Relaxed surfaces of HfSe2S (P21/m)

Miller indices refer to the conventional cell with roughly a = 5.3 Å, b = 3.6 Å, c = 9.4 Å, beta = 97.6°. A slab's termination, or an adsorbate's site, needn't be the most stable one. Unless it was free, the lattice is the bulk crystal's, which may come from another functional.

A (001) slab (4 Hf, 4 S and 8 Se atoms), relaxed in r2SCAN+rVV10:
16
Lattice="3.6711 0 0 0 5.2522 0 0 0 30.3304" pbc="T T F"
Se 2.753 0.768 7.532
Se 2.753 3.121 7.516
Hf 0.918 1.951 9.179
S 0.918 4.572 10.086
S 2.753 1.95 10.986
Hf 2.753 4.569 11.893
Se 0.918 0.515 13.517
Se 0.918 3.414 13.577
Se 2.753 1.838 16.754
Se 2.753 4.737 16.813
Hf 0.918 0.683 18.438
S 0.918 3.303 19.345
S 2.753 0.68 20.244
Hf 2.753 3.301 21.151
Se 0.918 2.131 22.814
Se 0.918 4.484 22.798

A (10-3) slab (8 Hf, 8 S and 16 Se atoms), relaxed in r2SCAN+rVV10:
32
Lattice="3.6711 0 0 0 17.2078 0 0 0 28.4294" pbc="T T F"
Se 0.918 2.585 7.537
Se 0.918 0.52 8.659
S 2.753 4.976 8.983
Hf 2.753 2.353 9.53
Se 0.918 15.24 10.339
Hf 0.918 5.743 10.529
Se 2.753 7.785 10.857
S 0.918 3.22 11.146
Se 0.918 13.257 11.592
S 2.753 0.583 11.732
Hf 2.753 15.131 12.363
Se 2.753 6.108 12.533
Se 0.918 10.723 13.098
Hf 0.918 1.534 13.282
Se 2.753 3.434 13.937
S 0.918 16.083 13.907
Se 0.918 8.836 14.492
S 2.753 13.396 14.522
Hf 2.753 10.736 15.147
Se 2.753 1.547 15.331
Se 0.918 6.162 15.896
Hf 0.918 14.347 16.066
S 0.918 11.688 16.698
Se 2.753 16.221 16.838
S 2.753 9.05 17.283
Se 0.918 4.485 17.573
Hf 2.753 6.527 17.9
Se 2.753 14.238 18.091
Hf 0.918 9.917 18.899
S 0.918 7.295 19.446
Se 2.753 11.751 19.771
Se 2.753 9.685 20.893

A (102) slab (8 Hf, 8 S and 16 Se atoms), relaxed in r2SCAN+rVV10:
32
Lattice="3.6711 0 0 0 14.9538 0 0 0 32.5245" pbc="T T F"
Se 2.753 4.99 7.707
Se 2.753 7.151 8.681
Hf 0.918 5.394 9.728
Se 2.753 9.396 10.757
S 2.753 4.195 10.973
S 0.918 6.832 11.887
Se 2.753 11.331 12.09
Hf 0.918 9.401 12.774
Hf 2.753 5.595 13.245
Se 0.918 3.637 13.724
Se 2.753 13.59 14.001
S 2.753 8.262 14.187
S 0.918 10.872 15.089
Se 0.918 5.421 15.253
Se 2.753 0.476 15.458
Hf 0.918 13.48 16.025
Hf 2.753 9.728 16.5
Se 0.918 7.779 17.066
Se 2.753 2.833 17.271
S 2.753 12.336 17.435
S 0.918 14.946 18.337
Se 0.918 9.618 18.524
Se 2.753 4.617 18.801
Hf 0.918 2.66 19.279
Hf 2.753 13.807 19.751
Se 0.918 11.878 20.435
S 2.753 1.422 20.637
S 0.918 4.059 21.551
Se 0.918 13.812 21.767
Hf 2.753 2.86 22.796
Se 0.918 1.103 23.843
Se 0.918 3.265 24.818

A (10-2) slab (6 Hf, 6 S and 12 Se atoms), relaxed in r2SCAN+rVV10:
24
Lattice="3.6711 0 0 0 13.0869 0 0 0 26.5055" pbc="T T F"
Se 0.918 2.601 7.497
S 2.753 5.26 8.391
Se 0.918 0.842 9.056
Hf 2.753 2.821 9.496
Se 2.753 8.407 9.629
Hf 0.918 6.341 9.738
S 0.918 4.016 10.888
Se 0.918 11.794 11.176
Se 2.753 7.12 11.619
S 2.753 1.565 12.005
Se 0.918 10.214 12.909
Hf 2.753 12.208 13.174
Hf 0.918 2.818 13.332
Se 2.753 4.812 13.596
S 0.918 0.375 14.501
Se 0.918 7.906 14.886
Se 2.753 3.232 15.329
S 2.753 11.01 15.617
Hf 2.753 8.685 16.767
Se 0.918 6.62 16.876
Hf 0.918 12.206 17.009
Se 2.753 1.097 17.45
S 0.918 9.766 18.115
Se 2.753 12.425 19.008

A (101) slab (6 Hf, 6 S and 12 Se atoms), relaxed in r2SCAN+rVV10:
24
Lattice="3.6711 0 0 0 11.3036 0 0 0 31.1191" pbc="T T F"
Se 2.753 6.314 7.615
Se 2.753 8.097 9.176
Hf 0.918 6.111 9.666
S 2.753 4.605 10.513
Se 2.753 9.676 11.813
S 0.918 6.871 12.142
Se 0.918 3.282 12.996
Hf 2.753 5.296 13.09
Hf 0.918 9.068 13.74
Se 2.753 11.105 13.677
S 2.753 7.553 14.756
Se 0.918 4.562 14.965
Se 2.753 1.477 16.154
S 0.918 9.789 16.363
Se 0.918 6.237 17.443
Hf 2.753 8.275 17.379
Hf 0.918 0.743 18.029
Se 2.753 2.757 18.123
S 2.753 10.471 18.977
Se 0.918 7.667 19.306
S 0.918 1.434 20.606
Hf 2.753 11.231 21.453
Se 0.918 9.245 21.943
Se 0.918 11.028 23.504

A (10-1) slab (6 Hf, 6 S and 12 Se atoms), relaxed in r2SCAN+rVV10:
24
Lattice="3.6711 0 0 0 10.0795 0 0 0 27.4019" pbc="T T F"
S 2.753 5.153 7.59
Se 2.753 8.534 7.587
Se 0.918 2.337 7.743
Hf 0.918 6.655 8.447
Hf 2.753 3.299 9.514
Se 0.918 1.314 9.855
Se 2.753 8.069 9.909
S 0.918 4.922 10.375
S 2.753 3.047 12.321
Se 0.918 0.094 12.607
Se 2.753 6.657 12.607
Hf 0.918 4.699 13.089
Hf 2.753 1.206 14.313
Se 2.753 5.81 14.795
Se 0.918 9.327 14.795
S 0.918 2.857 15.081
S 2.753 0.982 17.027
Se 2.753 4.591 17.547
Se 0.918 7.914 17.492
Hf 0.918 2.605 17.888
Hf 2.753 9.329 18.955
Se 2.753 3.567 19.659
S 0.918 0.752 19.812
Se 0.918 7.45 19.815

A (100) slab (6 Hf, 6 S and 12 Se atoms), relaxed in r2SCAN+rVV10:
24
Lattice="3.6711 0 0 0 9.3326 0 0 0 29.4941" pbc="T T F"
Se 0.918 1.688 7.336
S 0.918 4.937 8.269
Hf 2.753 3.259 8.679
Se 2.753 7.57 9.189
Se 0.918 1.502 9.696
Hf 0.918 6.181 10.639
S 2.753 4.382 11.013
Se 2.753 8.015 11.494
Se 0.918 2.087 12.694
S 0.918 5.653 13.393
Hf 2.753 3.854 13.676
Se 2.753 8.392 14.468
Se 0.918 2.343 15.026
Hf 0.918 6.881 15.818
S 2.753 5.082 16.101
Se 2.753 8.648 16.801
Se 0.918 2.72 18
S 0.918 6.353 18.481
Hf 2.753 4.554 18.855
Se 2.753 9.233 19.798
Se 0.918 3.165 20.305
Hf 0.918 7.476 20.815
S 2.753 5.798 21.225
Se 2.753 9.047 22.158
